Relaxed structures from a DFT study of MoH2Cp2 adsorbed on Mo(321)

They can include metastable forms and reference structures, such as a clean host or a free molecule. Learned potentials proposed many of the starting structures, and made any amorphous part.

A slab (C10H12Mo100), relaxed in rev-vdW-DF2 with the first 45 atoms held:
122
Lattice="13.6343 0 0 -5.9991 12.2436 0 0 0 25" pbc="T T F"
Mo 0 0 6
Mo 2.363 1.36 6
Mo 4.727 2.721 6
Mo 7.09 4.081 6
Mo 9.453 5.442 6
Mo -1.818 6.802 6
Mo 0.545 8.162 6
Mo 2.909 9.523 6
Mo 5.272 10.883 6
Mo 9.271 0.291 6.841
Mo 11.635 1.652 6.841
Mo 0.364 3.012 6.841
Mo 2.727 4.373 6.841
Mo 5.09 5.733 6.841
Mo 7.453 7.093 6.841
Mo -3.818 8.454 6.841
Mo -1.454 9.814 6.841
Mo 0.909 11.175 6.841
Mo 4.908 0.583 7.683
Mo 7.272 1.943 7.683
Mo 9.635 3.304 7.683
Mo -1.636 4.664 7.683
Mo 0.727 6.025 7.683
Mo 3.09 7.385 7.683
Mo 5.454 8.745 7.683
Mo 7.817 10.106 7.683
Mo -3.454 11.466 7.683
Mo 0.545 0.875 8.525
Mo 2.909 2.235 8.525
Mo 5.272 3.595 8.525
Mo 7.635 4.956 8.525
Mo 9.998 6.316 8.525
Mo -1.272 7.677 8.525
Mo 1.091 9.037 8.525
Mo 3.454 10.397 8.525
Mo 5.817 11.758 8.525
Mo 9.817 1.166 9.366
Mo 12.18 2.526 9.366
Mo 0.909 3.887 9.366
Mo 3.272 5.247 9.366
Mo 5.636 6.608 9.366
Mo 7.999 7.968 9.366
Mo -3.272 9.328 9.366
Mo -0.909 10.689 9.366
Mo 1.454 12.049 9.366
Mo 3.091 0.116 10.227
Mo 5.46 1.471 10.216
Mo 7.827 2.833 10.213
Mo 10.182 4.195 10.207
Mo -1.078 5.55 10.207
Mo 1.282 6.918 10.213
Mo 3.642 8.28 10.218
Mo 6.01 9.631 10.204
Mo -5.263 10.999 10.237
Mo 12.387 0.416 11.066
Mo 1.097 1.778 11.098
Mo 3.482 3.14 11.06
Mo 5.851 4.49 11.064
Mo 8.21 5.86 11.071
Mo -3.057 7.218 11.072
Mo -0.692 8.583 11.06
Mo 1.664 9.944 11.065
Mo 4.029 11.304 11.077
Mo 8.026 0.711 11.904
Mo 10.395 2.052 11.903
Mo -0.926 3.435 11.852
Mo 1.46 4.788 11.924
Mo 3.84 6.135 11.899
Mo 6.199 7.488 11.852
Mo 8.564 8.857 11.915
Mo -2.705 10.224 11.919
Mo -0.336 11.597 11.908
Mo 4.187 9.121 12.745
Mo 6.535 10.507 12.714
Mo 3.642 0.991 12.781
Mo 6.01 2.345 12.765
Mo 8.402 3.705 12.767
Mo 10.752 5.088 12.762
Mo -0.554 6.463 12.775
Mo 1.833 7.774 12.772
Mo -4.714 11.883 12.832
Mo 1.68 2.654 13.491
Mo 3.988 3.97 13.482
Mo 6.349 5.317 13.475
Mo 8.684 6.724 13.503
Mo -2.537 8.042 13.501
Mo -0.195 9.407 13.487
Mo 2.152 10.753 13.476
Mo 4.495 12.129 13.527
Mo 12.894 1.27 13.645
Mo 6.178 0.153 14.233
Mo 8.538 1.525 14.222
Mo 2.005 5.637 14.235
Mo 4.365 6.949 14.206
Mo 6.734 8.323 14.233
Mo -2.147 11.029 14.245
Mo 10.879 2.937 14.333
Mo -0.424 4.264 14.26
Mo -4.471 9.722 14.295
H 5.535 10.784 14.482
H -4.733 11.591 14.905
Mo 7.113 11.166 15.439
C 0.503 2.399 15.593
H 1.582 2.147 15.728
C -0.498 1.285 15.834
C 11.897 1.996 16.217
H 6.271 8.069 16.234
C -0.008 3.622 16.256
C -1.451 3.403 16.404
C 6.595 9.144 16.441
H -0.028 0.59 16.581
H 11.063 1.483 16.702
H 8.834 8.945 16.762
C 7.931 9.563 16.841
H 4.585 10.087 16.818
H 0.586 4.234 16.94
H 11.536 4.075 16.971
C 5.663 10.111 16.968
C 7.796 10.771 17.602
C 6.396 11.092 17.67
H -5.028 11.309 18.089
H 5.971 11.964 18.162

A slab (C10H12Mo100), relaxed in rev-vdW-DF2 with the first 45 atoms held:
122
Lattice="13.6343 0 0 -5.9991 12.2436 0 0 0 25" pbc="T T F"
Mo 0 0 6
Mo 2.363 1.36 6
Mo 4.727 2.721 6
Mo 7.09 4.081 6
Mo 9.453 5.442 6
Mo -1.818 6.802 6
Mo 0.545 8.162 6
Mo 2.909 9.523 6
Mo 5.272 10.883 6
Mo 9.271 0.291 6.841
Mo 11.635 1.652 6.841
Mo 0.364 3.012 6.841
Mo 2.727 4.373 6.841
Mo 5.09 5.733 6.841
Mo 7.453 7.093 6.841
Mo -3.818 8.454 6.841
Mo -1.454 9.814 6.841
Mo 0.909 11.175 6.841
Mo 4.908 0.583 7.683
Mo 7.272 1.943 7.683
Mo 9.635 3.304 7.683
Mo -1.636 4.664 7.683
Mo 0.727 6.025 7.683
Mo 3.09 7.385 7.683
Mo 5.454 8.745 7.683
Mo 7.817 10.106 7.683
Mo -3.454 11.466 7.683
Mo 0.545 0.875 8.525
Mo 2.909 2.235 8.525
Mo 5.272 3.595 8.525
Mo 7.635 4.956 8.525
Mo 9.998 6.316 8.525
Mo -1.272 7.677 8.525
Mo 1.091 9.037 8.525
Mo 3.454 10.397 8.525
Mo 5.817 11.758 8.525
Mo 9.817 1.166 9.366
Mo 12.18 2.526 9.366
Mo 0.909 3.887 9.366
Mo 3.272 5.247 9.366
Mo 5.636 6.608 9.366
Mo 7.999 7.968 9.366
Mo -3.272 9.328 9.366
Mo -0.909 10.689 9.366
Mo 1.454 12.049 9.366
Mo 3.097 0.113 10.214
Mo 5.458 1.471 10.214
Mo 7.826 2.834 10.206
Mo 10.19 4.191 10.212
Mo -1.079 5.553 10.217
Mo 1.279 6.92 10.219
Mo 3.644 8.279 10.194
Mo 6.005 9.641 10.235
Mo -5.274 10.995 10.225
Mo 12.368 0.418 11.096
Mo 1.117 1.772 11.063
Mo 3.477 3.134 11.064
Mo 5.847 4.502 11.076
Mo 8.219 5.863 11.069
Mo -3.055 7.221 11.053
Mo -0.695 8.58 11.063
Mo 1.672 9.934 11.053
Mo 4.022 11.313 11.11
Mo 8.008 0.692 11.882
Mo 10.371 2.095 11.924
Mo -0.88 3.427 11.906
Mo 1.476 4.782 11.9
Mo 3.82 6.131 11.852
Mo 6.199 7.49 11.909
Mo 8.571 8.871 11.907
Mo -2.705 10.237 11.896
Mo -0.335 11.566 11.886
Mo 5.998 2.35 12.734
Mo 1.829 7.788 12.737
Mo 4.191 9.134 12.697
Mo 3.661 0.977 12.763
Mo 8.361 3.723 12.774
Mo 10.744 5.068 12.783
Mo -0.531 6.411 12.768
Mo -4.716 11.867 12.785
Mo 6.548 10.54 12.851
Mo 12.899 1.285 13.478
Mo 1.627 2.594 13.481
Mo 3.971 3.969 13.48
Mo 6.31 5.361 13.485
Mo 8.757 6.659 13.482
Mo -2.571 8.046 13.472
Mo -0.22 9.405 13.461
Mo 2.159 10.766 13.655
Mo 4.492 12.094 13.676
Mo 8.48 1.683 14.227
Mo 10.952 2.931 14.235
Mo -0.345 4.252 14.235
Mo 2.013 5.608 14.222
Mo 6.86 8.359 14.247
Mo -4.476 9.665 14.246
Mo -2.171 11.049 14.241
Mo 6.153 0.107 14.288
Mo 4.276 6.992 14.277
H 3.119 9.022 14.444
H 5.793 11.011 14.695
Mo 4.69 9.55 15.418
C 3.275 11.565 15.702
C 1.746 11.546 15.838
C 9.723 0.721 16.026
C 7.377 0.725 16.166
H 7.052 7.65 16.283
H 10.731 0.928 16.396
C 8.58 1.482 16.44
H 4.551 6.574 16.406
H 1.354 10.752 16.487
H 3.673 10.892 16.505
C 4.792 7.651 16.618
C 6.125 8.228 16.557
H 6.439 0.987 16.678
H 8.616 2.434 16.971
C 6.118 9.444 17.33
C 3.977 8.544 17.397
H 6.967 10.108 17.477
H 2.93 8.391 17.652
C 4.815 9.613 17.846
H 4.489 10.455 18.455

A slab (C10H12Mo100), relaxed in rev-vdW-DF2 with the first 45 atoms held:
122
Lattice="13.6343 0 0 -5.9991 12.2436 0 0 0 25" pbc="T T F"
Mo 0 0 6
Mo 2.363 1.36 6
Mo 4.727 2.721 6
Mo 7.09 4.081 6
Mo 9.453 5.442 6
Mo -1.818 6.802 6
Mo 0.545 8.162 6
Mo 2.909 9.523 6
Mo 5.272 10.883 6
Mo 9.271 0.291 6.841
Mo 11.635 1.652 6.841
Mo 0.364 3.012 6.841
Mo 2.727 4.373 6.841
Mo 5.09 5.733 6.841
Mo 7.453 7.093 6.841
Mo -3.818 8.454 6.841
Mo -1.454 9.814 6.841
Mo 0.909 11.175 6.841
Mo 4.908 0.583 7.683
Mo 7.272 1.943 7.683
Mo 9.635 3.304 7.683
Mo -1.636 4.664 7.683
Mo 0.727 6.025 7.683
Mo 3.09 7.385 7.683
Mo 5.454 8.745 7.683
Mo 7.817 10.106 7.683
Mo -3.454 11.466 7.683
Mo 0.545 0.875 8.525
Mo 2.909 2.235 8.525
Mo 5.272 3.595 8.525
Mo 7.635 4.956 8.525
Mo 9.998 6.316 8.525
Mo -1.272 7.677 8.525
Mo 1.091 9.037 8.525
Mo 3.454 10.397 8.525
Mo 5.817 11.758 8.525
Mo 9.817 1.166 9.366
Mo 12.18 2.526 9.366
Mo 0.909 3.887 9.366
Mo 3.272 5.247 9.366
Mo 5.636 6.608 9.366
Mo 7.999 7.968 9.366
Mo -3.272 9.328 9.366
Mo -0.909 10.689 9.366
Mo 1.454 12.049 9.366
Mo 3.096 0.114 10.215
Mo 5.466 1.472 10.212
Mo 7.823 2.836 10.206
Mo 10.19 4.189 10.212
Mo -1.083 5.555 10.215
Mo 1.283 6.918 10.216
Mo 3.648 8.27 10.197
Mo 6.005 9.637 10.231
Mo -5.276 10.999 10.225
Mo 12.363 0.414 11.091
Mo 1.107 1.776 11.076
Mo 3.485 3.138 11.057
Mo 5.853 4.5 11.071
Mo 8.217 5.859 11.072
Mo -3.059 7.224 11.062
Mo -0.699 8.583 11.06
Mo 1.667 9.941 11.062
Mo 4.023 11.302 11.06
Mo 8.039 0.693 11.918
Mo 10.381 2.077 11.869
Mo -0.89 3.455 11.917
Mo 1.482 4.788 11.894
Mo 3.846 6.145 11.873
Mo 6.202 7.496 11.906
Mo 8.567 8.865 11.917
Mo -2.706 10.235 11.905
Mo -0.34 11.591 11.904
Mo 1.827 7.779 12.743
Mo 4.163 9.138 12.729
Mo 3.654 0.992 12.768
Mo 6.012 2.347 12.758
Mo 8.393 3.689 12.771
Mo 10.732 5.104 12.785
Mo -0.524 6.428 12.778
Mo 6.558 10.526 12.802
Mo -4.712 11.869 12.769
Mo 1.646 2.618 13.466
Mo 4 3.976 13.479
Mo 6.335 5.345 13.5
Mo 8.733 6.662 13.499
Mo -2.567 8.057 13.485
Mo -0.202 9.407 13.469
Mo 2.136 10.755 13.538
Mo 12.952 1.305 13.574
Mo 4.542 12.138 13.664
Mo 6.154 0.16 14.235
Mo 8.483 1.553 14.239
Mo -0.326 4.285 14.238
Mo 2.013 5.604 14.194
Mo -4.511 9.676 14.237
Mo -2.177 11.04 14.239
Mo 10.912 2.917 14.256
Mo 4.387 7.024 14.275
Mo 6.774 8.339 14.26
H 6.567 10.125 14.895
H 3.349 11.213 14.959
Mo 4.645 9.936 15.396
C 12.698 0.684 15.728
C 11.346 0.043 15.758
H -0.04 0.129 16.013
C 10.371 1.183 15.965
C 12.523 2.082 16.079
H 3.496 6.886 16.102
H 1.877 9.023 16.177
C 3.852 7.957 16.337
H 9.395 0.975 16.444
C 11.138 2.356 16.366
H -0.288 2.712 16.438
C 2.897 9.015 16.557
H 5.295 11.518 16.58
H 10.774 3.181 16.98
C 5.055 8.294 17.073
H 5.934 7.66 17.171
C 3.517 10.002 17.381
C 4.844 9.546 17.697
H 3.049 10.914 17.744
H 5.57 10.07 18.317

A slab (C10H12Mo100), relaxed in rev-vdW-DF2 with the first 45 atoms held:
122
Lattice="13.6343 0 0 -5.9991 12.2436 0 0 0 25" pbc="T T F"
Mo 0 0 6
Mo 2.363 1.36 6
Mo 4.727 2.721 6
Mo 7.09 4.081 6
Mo 9.453 5.442 6
Mo -1.818 6.802 6
Mo 0.545 8.162 6
Mo 2.909 9.523 6
Mo 5.272 10.883 6
Mo 9.271 0.291 6.841
Mo 11.635 1.652 6.841
Mo 0.364 3.012 6.841
Mo 2.727 4.373 6.841
Mo 5.09 5.733 6.841
Mo 7.453 7.093 6.841
Mo -3.818 8.454 6.841
Mo -1.454 9.814 6.841
Mo 0.909 11.175 6.841
Mo 4.908 0.583 7.683
Mo 7.272 1.943 7.683
Mo 9.635 3.304 7.683
Mo -1.636 4.664 7.683
Mo 0.727 6.025 7.683
Mo 3.09 7.385 7.683
Mo 5.454 8.745 7.683
Mo 7.817 10.106 7.683
Mo -3.454 11.466 7.683
Mo 0.545 0.875 8.525
Mo 2.909 2.235 8.525
Mo 5.272 3.595 8.525
Mo 7.635 4.956 8.525
Mo 9.998 6.316 8.525
Mo -1.272 7.677 8.525
Mo 1.091 9.037 8.525
Mo 3.454 10.397 8.525
Mo 5.817 11.758 8.525
Mo 9.817 1.166 9.366
Mo 12.18 2.526 9.366
Mo 0.909 3.887 9.366
Mo 3.272 5.247 9.366
Mo 5.636 6.608 9.366
Mo 7.999 7.968 9.366
Mo -3.272 9.328 9.366
Mo -0.909 10.689 9.366
Mo 1.454 12.049 9.366
Mo 3.091 0.112 10.229
Mo 5.449 1.474 10.221
Mo 7.822 2.832 10.206
Mo 10.194 4.199 10.208
Mo -1.085 5.558 10.218
Mo 1.282 6.916 10.22
Mo 3.648 8.274 10.223
Mo 6.007 9.64 10.223
Mo -5.273 10.997 10.193
Mo 4.02 11.294 11.049
Mo 12.384 0.419 11.056
Mo 1.097 1.778 11.078
Mo 3.47 3.141 11.076
Mo 5.849 4.495 11.067
Mo 8.22 5.858 11.07
Mo -3.055 7.224 11.079
Mo -0.692 8.582 11.078
Mo 1.671 9.949 11.065
Mo 8.002 0.704 11.888
Mo 10.392 2.048 11.865
Mo -0.876 3.423 11.937
Mo 1.476 4.829 11.905
Mo 3.853 6.153 11.91
Mo 6.214 7.498 11.903
Mo 8.561 8.875 11.88
Mo -2.713 10.21 11.885
Mo -0.355 11.587 11.918
Mo 6.556 10.485 12.72
Mo -4.738 11.864 12.735
Mo 3.628 0.986 12.841
Mo 6.008 2.341 12.783
Mo 8.403 3.691 12.754
Mo 10.76 5.093 12.783
Mo -0.523 6.426 12.796
Mo 1.822 7.803 12.78
Mo 4.189 9.154 12.765
Mo 1.671 2.622 13.535
Mo 3.991 3.988 13.484
Mo 6.354 5.303 13.486
Mo 8.71 6.696 13.495
Mo -2.571 8.075 13.488
Mo -0.177 9.394 13.479
Mo 2.175 10.783 13.47
Mo 4.528 12.189 13.505
Mo 12.926 1.159 13.688
Mo 6.225 0.159 14.233
Mo 8.512 1.517 14.239
Mo 10.885 2.935 14.248
Mo 2.01 5.63 14.23
Mo 4.39 6.975 14.222
Mo 6.757 8.324 14.217
Mo -0.318 4.225 14.25
Mo -4.595 9.718 14.263
Mo -2.207 11.108 14.269
H 1.562 2.167 15.325
C 11.663 0.193 15.499
Mo 1.771 0.351 15.463
H -5.186 11.044 15.517
C 12.928 0.95 15.844
H 5.654 11.387 15.816
C 10.501 1.102 15.859
C -1.16 2.385 15.993
H 4.48 1.555 16.129
C 11.057 2.368 16.327
H 9.614 0.68 16.364
H -1.629 11.063 16.426
H -0.479 3.105 16.483
C 3.685 0.99 16.614
C -2.445 11.795 16.648
H -0.204 0.533 16.728
H 10.562 3.061 17.009
C 2.606 1.547 17.36
C -3.606 11.499 17.448
H 2.422 2.608 17.504
H -3.968 10.502 17.686
C 1.831 0.48 17.885
H 0.944 0.586 18.508
